Relaxed structures: La3Ir on amorphous ZrO2

The learned potential PET-MAD made the oxide and the electrode by melting and quenching. DFT then relaxed the atoms toward forces of 0.1 eV/Å.

A periodic stack of oxide and electrode (Ir10La29O84Zr42), relaxed in r2SCAN:
165
Lattice="10.5 0 0 0 10.5 0 0 0 26.0451" pbc="T T T"
O 7.004 5.521 0.161
Zr 3.712 9.441 0.344
Zr 3.539 2.546 0.369
Zr 10.202 9.267 0.35
Zr 1.293 5.864 0.466
O 8.414 8.127 0.671
Zr 6.89 1.122 1.015
Zr 10.315 2.341 1.115
O 5.519 2.903 1.158
O 0.465 7.621 1.393
O 5.187 8.165 1.396
O 0.484 0.34 1.542
O 8.272 2.779 1.539
O 0.548 4.267 1.535
O 3.538 0.649 1.574
Zr 6.993 4.408 1.836
O 5.053 5.536 1.869
O 7.535 10.017 2.167
O 2.999 3.08 2.283
Zr 7.069 8.039 2.256
O 2.783 8.827 2.321
O 2.281 6.017 2.385
O 7.973 6.101 2.614
Zr 2.075 0.404 2.942
Zr 4.066 7.081 2.861
O 6.116 1.308 3.014
O 0.564 2.338 3.247
Zr 4.734 2.775 3.446
Zr 1.157 7.653 3.352
Zr 1.627 4.184 3.484
O 6.385 4.039 3.742
O 5.698 7.317 3.962
Zr 7.416 0.148 4.144
O 9.433 0.426 4.115
O 0.441 5.782 4.185
O 9.753 7.991 4.155
Zr 8.888 6.114 4.349
O 1.316 9.572 4.291
O 3.306 1.276 4.354
O 3.489 4.415 4.37
O 2.884 7.366 4.608
O 8.949 4.147 4.965
Zr 9.877 2.244 5.05
O 5.725 10.115 5.402
O 7.792 1.841 5.463
O 5.159 2.639 5.483
O 1.157 3.457 5.637
Zr 6.493 8.137 5.623
Zr 10.189 9.457 5.585
Zr 7.009 3.685 5.942
O 7.712 6.384 6.024
O 8.166 9.417 6.007
Zr 4.272 0.759 6.146
Zr 3.572 4.114 6.348
O 10.373 0.816 6.495
Zr 2.874 7.805 6.618
O 0.736 8.157 6.838
O 4.928 7.73 6.983
O 5.376 4.641 7.088
La 0.03 5.101 7.122
O 2.582 5.73 7.139
O 3.146 9.862 7.07
O 3.447 2.358 7.413
La 7.982 0.788 7.701
La 1.277 1.764 8.091
Ir 8.432 3.578 8.418
La 6.842 6.066 8.41
La 5.371 2.755 9.08
La 4.453 9.12 9.294
La 0.469 8.656 9.38
Ir 0.598 3.741 9.846
La 2.848 5.629 9.762
Ir 6.444 0.431 10.189
La 8.961 1.746 11.023
Ir 5.088 6.949 10.977
La 7.649 8.622 11.245
La 2.142 1.565 11.462
La 9.93 5.374 11.74
La 6.317 4.733 11.973
Ir 0.019 9.945 12.023
La 5.317 0.638 12.748
La 2.236 8.268 12.67
La 3.151 4.278 13.54
Ir 7.981 5.59 14.1
La 0.53 1.043 14.292
La 5.295 7.413 14.341
La 7.724 2.501 14.501
La 8.764 8.639 14.635
Ir 5.451 3.897 14.911
Ir 2.575 6.544 15.146
La 0.18 4.964 15.314
Ir 6.249 9.966 15.654
La 4.083 1.096 15.787
La 1.437 8.524 16.718
Ir 9.75 10.386 16.666
La 7.465 5.2 16.791
La 3.627 4.856 17.386
La 7.36 1.209 17.658
La 0.763 1.592 18.333
La 5.071 8.823 18.402
Zr 0.156 5.461 18.725
La 8.682 8.297 18.652
O 5.68 4.07 18.774
O 0.606 7.5 18.834
O 4.513 6.622 18.853
O 8.538 5.454 19.352
O 2.194 5.232 19.519
O 7.077 9.838 19.463
O 0.034 3.476 19.651
Zr 6.266 5.859 19.768
O 5.103 1.048 19.913
O 1.315 0.052 20.123
O 7.855 2.102 20.069
O 2.878 2.429 20.175
Zr 4.915 3.151 20.476
Zr 1.172 8.529 20.523
O 3.366 8.76 20.462
Zr 3.24 0.372 20.646
Zr 8.729 3.852 20.738
Zr 3.505 6.454 20.796
O 9.599 8.655 20.846
Zr 6.875 0.58 21.018
Zr 1.622 3.966 21.087
O 5.683 7.172 21.206
O 6.711 4.396 21.313
O 3.762 4.299 21.713
O 10.26 4.898 21.767
O 5.754 2.177 22.216
O 5.632 10.039 22.404
O 8.229 0.284 22.566
O 3.069 0.763 22.603
O 1.067 8.678 22.569
O 8.694 3.052 22.741
Zr 9.456 9.162 22.777
O 3.736 6.815 22.982
Zr 5.592 8.084 23.032
O 1.438 3.341 23.174
O 7.74 8.081 23.169
Zr 6.668 3.85 23.333
O 0.022 0.484 23.726
Zr 3.162 4.711 23.668
O 8.114 5.31 23.699
Zr 10.074 4.614 23.838
Zr 4.923 0.861 23.896
Zr 2.259 7.932 24.023
Zr 1.759 1.454 24.061
Zr 8.753 1.532 24.174
O 3.857 2.744 24.249
O 5.231 4.971 24.169
O 4.027 9.091 24.182
O 1.476 5.938 24.301
O 6.785 2.11 24.594
O 9.834 8.324 24.614
O 6.043 7.458 24.907
Zr 8.134 6.979 25.02
O 9.787 3.013 25.118
O 3.32 0.719 25.222
O 9.876 5.776 25.538
O 1.655 9.286 25.518
O 5.632 0.116 25.827
O 3.16 4.667 25.89
O 8.812 0.596 26.042
O 1.525 2.272 25.96
Zr 4.949 6.064 25.952
O 3.17 7.253 25.964

A periodic stack of oxide and electrode (Ir10La29O84Zr42), relaxed in r2SCAN:
165
Lattice="10.5 0 0 0 10.5 0 0 0 25.3235" pbc="T T T"
O 8.086 6.743 0.055
Zr 7.142 0.435 0.246
O 5.858 9.16 0.208
Zr 1.754 2.879 0.301
Zr 6.801 5.052 0.287
O 2.946 1.122 0.374
O 2.921 6.338 1.133
O 0.303 1.617 1.177
Zr 9.062 2.833 1.293
O 0.358 4.181 1.271
Zr 9.043 8.401 1.283
O 5.411 0.8 1.443
Zr 1.786 8.096 1.442
O 0.001 6.693 1.708
O 5.643 4.887 1.946
O 8.269 0.022 2.025
O 3.077 3.222 1.979
O 8.346 4.76 2.016
O 7.188 2.489 2.092
O 0.215 9.296 2.099
O 3.283 9.554 2.099
Zr 3.605 1.244 2.358
Zr 3.657 5.154 2.615
O 7.914 7.784 2.72
Zr 0.079 0.607 2.932
Zr 10.324 5.239 3.115
O 9.52 2.292 3.326
Zr 6.754 0.763 3.369
O 5.745 9.403 3.43
Zr 6.952 4.225 3.512
O 1.934 0.971 3.617
O 2.002 7.829 3.553
O 4.41 6.715 3.727
O 1.732 5.025 3.905
Zr 3.911 8.651 3.945
O 4.818 1.323 4.023
O 4.84 4.21 4.264
O 9.977 6.79 4.413
Zr 7.063 8.182 4.438
O 8.933 4.406 4.483
O 6.961 6.06 4.644
O 7.067 2.424 4.728
O 7.729 10.143 4.895
O 10.285 0.41 5.054
Zr 1.224 7.25 5.367
Zr 9.209 2.468 5.491
O 2.981 9.608 5.524
Zr 5.071 2.627 5.673
Zr 5.057 5.867 5.732
O 5.322 8.06 5.719
Zr 1.719 0.75 5.769
O 0.633 2.818 5.913
O 3.039 2.273 5.971
Zr 2.175 4.254 6.04
Zr 8.74 5.833 6.01
O 2.94 6.31 6.168
O 8.166 7.889 6.278
O 0.387 5.635 6.477
O 0.419 8.683 6.521
Zr 9.095 9.8 6.533
O 8.711 3.94 6.959
O 4.216 4.237 6.996
O 8.753 1.275 7.056
La 4.707 9.809 7.297
O 5.406 1.615 7.408
La 6.752 3.692 8.218
La 10.492 4.517 8.583
La 7.031 7.521 8.58
La 3.279 2.45 8.725
La 3.594 6.03 8.923
La 0.866 8.574 8.912
La 9.926 1.363 9.3
Ir 8.785 9.436 9.385
Ir 4.749 8.6 9.972
La 6.581 0.518 10.462
Ir 1.293 6.074 10.524
Ir 7.765 3.35 10.677
Ir 4.667 2.518 11.075
La 9.024 6.004 11.163
La 3.098 10.349 11.354
Ir 0.691 1.067 12.037
La 2.07 3.569 12.199
La 5.643 4.838 12.355
La 9.584 9.284 12.368
La 5.864 8.336 12.802
La 2.211 7.038 12.931
La 8.858 2.462 13.086
Ir 7.411 0.044 13.431
La 5.211 1.667 13.909
Ir 3.597 9.341 14.3
Ir 3.209 4.867 14.431
La 1.313 0.403 14.742
La 8.653 5.907 14.698
Ir 6.633 4.335 15.589
La 4.742 6.844 15.832
La 8.025 9.089 16.03
La 0.8 4.377 16.247
La 1.582 7.669 16.413
La 4.218 3.531 16.843
La 4.256 10.369 16.952
La 7.623 2.164 17.137
O 5.624 8.503 17.363
O 8.203 8.088 18.228
La 7.678 5.488 18.258
O 3.394 1.632 18.426
O 1.138 3.878 18.609
La 0.963 1.127 18.676
O 6.062 2.618 19.004
O 1.531 7.588 19.125
Zr 9.989 8.021 19.127
O 8.685 3.225 19.176
Zr 2.41 5.575 19.194
Zr 6.463 8.783 19.158
O 4.046 4.367 19.417
O 9.933 10.039 19.608
O 9.491 5.969 19.742
Zr 4.235 2.458 20.038
O 3.911 6.848 19.979
O 6.746 7.014 20.095
Zr 10.396 3.967 20.344
O 4.78 9.337 20.349
O 7.213 10.265 20.308
O 2.255 0.041 20.439
Zr 2.861 8.581 20.38
Zr 7.247 2.95 20.698
O 0.402 1.996 20.825
O 1.436 5.187 20.957
Zr 5.297 5.76 21.117
O 9.553 8.127 21.283
O 5.483 1.509 21.422
Zr 8.968 10.257 21.397
Zr 8.39 6.284 21.545
O 5.563 3.802 21.673
O 3.006 2.735 21.752
O 8.716 4.202 21.79
O 8.385 1.646 22.007
Zr 5.657 10.116 22.054
Zr 1.749 0.994 22.197
O 2.215 8.087 22.167
O 3.819 5.668 22.561
O 6.681 6.414 22.599
O 7.394 9.25 22.606
O 0.19 10.112 22.665
Zr 1.885 4.357 22.864
O 3.505 0.418 23.078
Zr 0.434 8.084 23.078
O 9.61 6.487 23.18
Zr 4.803 2.651 23.296
Zr 9.463 2.961 23.318
O 4.851 8.528 23.273
O 0.926 2.224 23.677
O 5.764 0.822 23.976
O 1.605 6.159 23.974
Zr 3.631 6.897 24.118
Zr 6.813 7.956 24.194
O 3.24 3.557 24.316
O 6.09 3.613 24.434
O 8.799 4.221 24.828
O 8.57 1.731 24.94
O 5.435 6.443 24.956
O 2.77 8.615 24.975
O 8.267 9.33 24.977
Zr 4.125 10.124 24.985
Zr 10.288 5.743 25.061
O 0.209 8.038 25.086

A periodic stack of oxide and electrode (Ir10La29O84Zr42), relaxed in r2SCAN:
165
Lattice="10.5 0 0 0 10.5 0 0 0 25.093" pbc="T T T"
Zr 3.966 3.911 0.02
O 5.799 5.099 0.214
Zr 7.415 1.925 0.34
O 9.296 3.272 0.325
O 1.76 8.043 0.377
O 0.889 0.65 0.711
O 2.916 5.511 0.797
O 9.757 8.764 0.815
O 6.061 0.127 1.046
O 8.597 0.428 0.96
O 3.467 10.166 1.342
O 1.273 3.139 1.541
O 8.134 5.597 1.535
Zr 6.074 6.629 1.511
O 0.313 5.744 1.595
O 4.633 7.989 1.825
O 7.315 8.283 1.899
Zr 2.539 1.514 2.043
O 7.084 3.055 1.996
O 3.934 3.296 2.157
Zr 2.481 8.452 2.217
Zr 9.29 7.235 2.301
Zr 10.06 10.44 2.32
Zr 9.189 3.937 2.449
Zr 1.871 4.868 2.492
Zr 5.401 9.747 2.86
O 9.925 1.879 3.008
O 1.641 10.39 3.004
O 0.43 8.281 3.159
Zr 5.573 2.578 3.331
O 2.614 6.601 3.334
O 4.207 0.948 3.387
O 6.001 5.976 3.385
O 6.683 0.867 3.63
O 0.4 4.264 3.952
O 3.63 8.943 4.039
O 9.104 9.902 4.007
O 2.174 2.186 4.281
O 8.335 3.792 4.32
O 8.659 7.28 4.338
O 6.34 8.964 4.573
Zr 2.624 0.069 4.934
Zr 0.045 2.365 4.927
Zr 9.493 5.511 5.035
Zr 6.551 6.948 4.979
O 5.281 3.344 5.145
Zr 2.921 7.122 5.271
Zr 10.358 8.777 5.324
Zr 7.583 10.496 5.304
O 0.63 0.284 5.49
O 0.638 6.713 5.573
O 8.867 1.676 5.939
O 2.934 5.119 5.953
O 4.82 6.99 6.023
Zr 3.098 3.041 6.052
O 2.046 8.814 6.078
Zr 7.349 3.186 6.154
O 7.515 5.57 6.154
O 6.45 1.257 6.37
O 3.491 1.014 6.458
O 8.725 9.182 6.532
O 1.159 2.967 6.662
La 1.22 5.328 7.68
La 4.743 5.412 7.936
O 3.521 3.356 8.049
La 5.205 1.409 8.248
La 9.936 1.881 8.221
La 8.523 5.424 8.511
La 2.18 9.292 8.567
Ir 6.992 3.381 8.892
La 8.78 9.066 8.919
Ir 3.171 7.068 10.037
Ir 7.813 1.069 10.116
La 5.571 8.577 10.475
Ir 0.541 0.59 10.624
La 2.583 2.723 10.577
La 0.537 6.579 10.839
Ir 8.001 7.015 11.154
La 6.233 4.949 11.352
La 9.394 2.83 11.574
La 5.867 1.502 11.869
La 2.252 9.526 12.29
La 9.042 9.513 12.504
La 3.237 5.864 12.762
La 8.897 5.938 13.704
Ir 0.748 7.391 13.917
La 0.916 1.782 13.982
Ir 3.369 3.02 14.037
La 5.905 7.949 14.094
La 4.821 0.449 14.59
Ir 0.338 9.985 15.235
La 8.201 0.948 15.348
La 5.132 4.14 15.521
La 1.364 5.106 15.544
La 2.602 8.377 16.126
La 9.302 8.23 16.567
Ir 6.259 9.574 16.587
La 8.716 3.901 17.07
La 2.551 1.635 17.319
Ir 10.267 1.286 17.437
O 1.627 6.224 17.624
La 6.394 6.972 17.617
O 4.051 4.207 18.056
O 2.505 9.761 18.189
O 4.234 7.544 18.524
Zr 4.569 9.682 18.685
La 7.534 0.876 18.923
O 4.845 1.363 18.868
O 7.078 3.421 18.896
O 10.104 8.223 18.922
Zr 3.163 5.939 18.952
O 9.734 4.307 19.185
Zr 0.138 6.206 19.2
Zr 0.692 10.015 19.183
Zr 5.076 3.246 19.546
O 1.88 1.351 19.764
O 6.266 9.283 19.893
Zr 0.365 2.777 20.007
O 1.625 4.526 20.116
O 6.689 6.226 20.064
Zr 8.202 8.06 20.086
O 1.888 7.206 20.157
Zr 8.078 4.624 20.46
O 8.917 10.083 20.514
O 4.161 5.196 20.625
O 3.766 9.72 20.804
O 9.398 6.323 20.962
O 9.157 2.54 21.117
O 3.948 2.595 21.219
O 6.275 3.86 21.236
O 1.181 9.829 21.22
O 6.769 1.092 21.344
Zr 2.637 0.83 21.67
Zr 5.7 6.053 21.834
Zr 2.364 8.125 21.851
Zr 5.564 9.448 21.885
Zr 2.692 4.241 21.979
O 4.448 7.655 22.045
O 7.078 7.971 21.969
O 1.458 2.543 22.068
Zr 8.709 0.729 22.192
O 7.599 5.516 22.587
O 4.549 0.708 22.731
Zr 5.791 2.425 22.652
O 2.392 6.178 22.749
Zr 8.949 7.278 22.827
O 4.504 4.266 23.144
O 0.598 7.842 23.144
O 9.039 9.327 23.416
O 2.451 9.941 23.448
O 10.33 1.035 23.503
O 7.312 0.627 23.747
O 7.409 3.194 23.732
O 9.879 5.69 24.015
O 5.627 9.174 24.042
O 1.89 4.119 24.055
Zr 0.505 9.61 24.308
Zr 1.311 6.215 24.515
Zr 8.004 4.969 24.577
O 7.663 7.212 24.6
Zr 4.441 0.202 24.746
Zr 0.747 2.474 24.669
O 5.347 2.188 24.784
O 2.912 1.966 25.014
Zr 7.574 9.287 25.049

A periodic stack of oxide and electrode (Ir10La29O84Zr42), relaxed in r2SCAN:
165
Lattice="10.5 0 0 0 10.5 0 0 0 25.9995" pbc="T T T"
Zr 6.753 2.054 0.127
O 8.614 2.98 0.138
Zr 7.371 5.684 0.114
Zr 0.296 7.358 0.075
Zr 3.964 6.672 0.18
Zr 3.972 10.161 0.333
O 2.085 6.198 0.592
O 7.901 0.169 0.754
O 5.055 1.452 1.247
O 10.424 1.511 1.157
O 0.299 4.077 1.204
O 8.062 7.677 1.272
O 3.399 8.392 1.313
O 2.631 0.682 1.525
O 5.69 9.317 1.496
O 10.434 9.336 1.514
O 5.222 6.232 1.793
O 2.918 3.904 1.859
O 7.85 4.809 1.957
O 0.113 6.783 2.059
Zr 9.168 3.086 2.213
O 7.375 2.11 2.363
Zr 1.488 5.227 2.496
Zr 3.712 2.319 2.6
Zr 6.704 0.167 2.688
Zr 0.9 0.423 2.669
Zr 9.275 8.056 2.949
Zr 4.458 7.97 2.997
Zr 6.396 5.249 3.274
O 2.738 6.752 3.549
O 10.196 4.346 3.638
O 8.328 9.868 3.562
O 9.998 1.714 3.733
O 4.952 3.828 3.731
O 5.213 1.217 3.908
O 2.185 1.672 3.893
O 7.784 6.821 3.985
O 5.804 9.154 4.096
O 0.351 9.583 4.17
O 2.158 4.369 4.482
O 5.261 6.564 4.542
O 7.424 4.187 4.74
O 10.326 7.068 4.737
Zr 1.774 8.184 4.924
Zr 0.721 2.98 4.953
Zr 9.087 5.499 5.192
Zr 4.384 10.206 5.215
Zr 5.965 2.697 5.317
Zr 3.696 5.415 5.308
Zr 9.247 0.22 5.381
O 7.564 1.395 5.78
Zr 6.688 7.787 5.764
O 2.615 9.69 6.098
O 0.226 1.446 6.279
O 10.096 4.137 6.286
O 2.607 6.822 6.263
O 8.162 9.177 6.332
O 4.963 4.198 6.353
O 4.717 1.342 6.478
O 8.011 6.422 6.703
O 5.321 9.126 6.688
La 2.404 1.037 7.664
La 6.584 0.38 7.881
La 9.639 8.103 7.875
La 3.603 7.937 8.124
La 9.715 2.744 8.166
La 6.163 5.118 8.24
Ir 4.745 2.423 9.538
Ir 1.689 9.599 9.588
La 2.587 4.071 10.318
Ir 4.517 6.31 10.467
La 9.649 5.481 10.826
La 6.748 7.939 10.945
La 9.889 0.076 11.047
La 7.125 2.596 11.053
La 3.925 0.527 11.199
Ir 10.127 2.983 11.273
La 2.264 7.742 11.531
Ir 7.084 10.309 12.207
La 5.074 5.191 13.179
La 0.889 2.088 13.881
La 8.44 4.807 14.052
La 1.565 5.475 14.143
La 5.305 9.042 14.238
La 7.735 1.359 14.43
La 8.795 8.474 14.465
La 1.88 9.105 14.955
Ir 6.769 6.65 15.4
Ir 3.692 6.861 15.395
Ir 10.42 0.202 15.936
Ir 0.071 4.079 15.963
Ir 7.19 10.078 16.546
La 5.337 4.767 16.995
La 1.848 1.998 17.277
La 5.35 1.236 17.442
La 8.819 5.88 17.586
La 8.989 2.097 17.667
La 2.011 5.968 17.676
La 5.345 8.102 17.846
La 9.805 9.017 18.303
O 0.438 2.462 19.143
O 0.363 6.853 19.224
O 7.007 1.917 19.277
O 6.28 5.955 19.26
O 2.757 1.204 19.475
O 5.223 9.993 19.529
O 5.01 3.816 19.571
O 2.324 4.721 19.759
O 3.335 7.688 19.896
Zr 7.147 0.014 19.986
Zr 7.139 3.831 19.99
O 1.198 9.541 19.959
Zr 0.094 4.285 20.216
O 8.671 5.397 20.186
Zr 4.362 5.828 20.269
Zr 3.35 2.95 20.438
Zr 0.611 0.963 20.596
Zr 7.566 7.035 20.618
Zr 3.35 9.934 20.588
O 8.278 8.985 20.795
O 9.104 3.008 20.919
Zr 1.351 7.597 20.899
O 1.522 2.765 21.595
O 4.084 1.474 21.727
O 5.726 6.789 21.667
O 9.553 0.548 21.771
O 6.9 0.722 21.933
O 0.596 5.567 21.882
O 6.775 3.639 21.997
O 3.866 4.498 21.973
O 1.922 0.258 22.184
O 8.627 7.117 22.439
O 4.405 9.412 22.45
O 0.382 8.581 22.482
O 2.859 7.252 22.578
Zr 8.405 2.116 22.655
Zr 8.947 9.254 22.812
Zr 2.312 5.381 23.158
Zr 5.333 0.75 23.266
Zr 2.418 1.936 23.433
Zr 5.238 7.704 23.412
Zr 2.284 9.094 23.437
Zr 9.464 5.681 23.5
O 9.559 3.606 23.647
O 6.87 8.902 23.605
Zr 5.666 4.115 23.687
O 4.346 2.547 23.98
O 8.837 0.466 24.121
O 6.814 2.245 24.069
O 7.339 5.343 24.054
O 1.807 3.758 24.328
O 4.258 5.727 24.276
O 0.819 6.418 24.277
O 3.282 0.302 24.429
O 0.804 1.407 24.689
O 3.836 8.337 24.87
O 9.155 8.621 25.021
O 5.77 0.118 25.222
O 1.15 9.138 25.227
Zr 0.107 3.166 25.437
O 6.073 7.233 25.464
O 9.333 5.872 25.57
Zr 10.097 10.479 25.706
Zr 7.201 9.004 25.773
O 6.034 4.031 25.872

A periodic stack of oxide and electrode (Ir10La29O84Zr42), relaxed in r2SCAN:
165
Lattice="10.5 0 0 0 10.5 0 0 0 25.243" pbc="T T T"
Zr 2.911 8.15 0.228
Zr 10.454 0.327 0.285
Zr 8.007 3.459 0.369
Zr 0.054 5.833 0.573
O 6.543 10.214 0.614
O 3.828 4.256 0.657
O 4.051 1.439 0.814
O 9.335 1.899 1.207
O 1.408 4.194 1.159
O 4.343 6.689 1.303
O 1.735 6.855 1.262
O 1.475 1.585 1.412
O 6.562 4.722 1.408
O 6.914 7.627 1.512
O 6.805 2.209 1.584
O 3.78 9.243 1.63
O 9.352 4.488 1.734
O 9.311 9.815 1.808
Zr 7.595 0.422 2.147
Zr 2.936 5.371 2.208
O 9.878 6.957 2.222
Zr 3.143 0.612 2.484
Zr 0.282 3.023 2.582
Zr 8.015 6.119 2.575
Zr 5.205 8.085 2.774
Zr 6.045 3.294 3.116
Zr 10.253 8.636 3.281
O 1.272 10.143 3.288
O 6.604 9.533 3.436
O 4.198 4.345 3.458
O 4.632 1.688 3.556
O 7.786 4.144 3.709
O 1.143 4.68 3.708
O 2.132 2.119 3.771
O 6.351 6.559 3.787
O 3.651 6.92 3.848
O 7.131 1.453 4.029
O 3.833 9.748 4.032
O 9.935 1.941 4.159
O 1.027 7.656 4.584
O 8.884 6.203 4.652
O 9.317 9.592 4.837
Zr 5.428 0.143 4.964
Zr 1.017 0.829 5.019
Zr 7.611 8.04 5.054
Zr 3.542 2.955 5.151
Zr 0.334 5.84 5.223
Zr 4.906 5.825 5.226
O 5.769 3.879 5.273
Zr 3.021 8.341 5.384
Zr 8.462 0.972 5.503
Zr 7.791 4.524 5.688
O 3.253 4.717 6.046
O 4.597 1.577 6.213
O 1.883 9.875 6.188
O 1.967 2.171 6.345
O 7.031 10.207 6.285
O 6.747 6.185 6.382
O 8.078 2.631 6.637
O 10.154 0.803 6.696
O 9.662 4.773 6.657
O 4.047 7.073 6.659
La 0.086 8.884 7.443
La 5.87 8.33 7.661
La 0.061 2.854 7.821
La 3.313 0.658 7.883
La 2.555 5.907 8.073
La 8.494 6.182 8.703
La 7.229 1.619 8.787
Ir 10.47 7.069 10.273
Ir 5.511 7.288 10.333
Ir 5.009 1.778 10.369
Ir 9.718 2.155 10.54
La 5.027 4.616 10.472
La 2.463 8.136 10.662
La 9.847 9.918 10.991
La 2.283 1.528 11.249
La 0.528 4.555 11.577
La 5.446 9.946 11.719
La 7.667 7.031 12.142
La 7.703 2.712 12.369
Ir 2.422 9.515 13.103
La 4.136 7.048 13.499
La 4.039 3.172 13.684
La 0.348 7.31 13.73
La 0.842 0.978 14.373
La 8.028 10.083 14.523
Ir 9.531 4.887 14.78
Ir 6.366 1.963 14.878
La 6.762 5.016 14.863
Ir 6.536 8.032 14.883
La 4.48 10.396 15.312
Ir 3.746 5.266 15.685
La 1.324 4.128 16.3
La 8.475 2.7 16.817
Ir 2.161 1.306 16.924
La 8.987 6.73 16.986
La 1.587 9.025 17.16
La 5.261 7.071 17.321
La 4.651 3.053 17.5
O 0.961 5.169 18.459
O 10.293 8.186 18.506
La 7.912 9.867 18.489
O 7.139 1.556 18.636
O 3.206 7.564 18.688
O 7.25 7.207 18.783
O 4.868 5.155 18.987
O 8.743 4.097 19.073
O 5.331 9.944 19.132
O 9.786 0.928 19.177
Zr 2.873 5.619 19.201
Zr 1.277 1.33 19.436
Zr 6.868 4.972 19.445
O 1.75 9.772 19.726
O 3.918 2.268 20.002
Zr 3.765 9.059 20.039
Zr 10.363 4.988 20.176
Zr 5.616 1.162 20.319
Zr 8.643 2.226 20.324
O 0.262 2.999 20.459
O 6.683 3.085 20.522
Zr 0.271 8.355 20.47
O 1.348 6.571 20.641
O 8.793 8.963 20.55
Zr 7.357 7.361 20.881
O 7.449 0.516 20.968
O 5.294 7.869 20.969
O 2.978 4.705 21.08
O 9.387 6.542 21.091
O 6.735 5.526 21.577
O 4.108 10.347 21.57
O 1.869 1.541 21.658
O 8.802 3.935 21.939
Zr 3.49 2.868 21.97
O 2.746 8.31 22.03
O 9.377 1.461 22.175
O 0.294 9.609 22.155
O 5.384 1.945 22.303
Zr 8.658 10.04 22.358
Zr 2.068 5.944 22.542
Zr 6.626 3.662 22.559
Zr 0.152 3.002 22.713
O 8.218 7.875 22.911
Zr 4.798 8.355 22.878
Zr 2.177 10.349 22.88
Zr 9.072 5.841 23.12
O 4.802 4.276 23.316
O 6.407 9.786 23.314
O 2.067 3.863 23.388
O 3.418 1.567 23.69
O 0.575 6.447 23.83
O 3.534 6.769 23.966
O 0.826 1.55 24.14
O 7 2.251 24.214
O 7.262 4.873 24.166
O 5.943 7.321 24.236
O 3.879 9.614 24.162
Zr 5.416 0.845 24.324
O 9.783 4.133 24.372
O 8.98 10.005 24.419
Zr 7.545 8.413 24.932
O 1.433 9.496 24.928
Zr 5.28 5.477 24.964
O 8.83 6.722 25.127
Zr 2.574 2.705 25.213
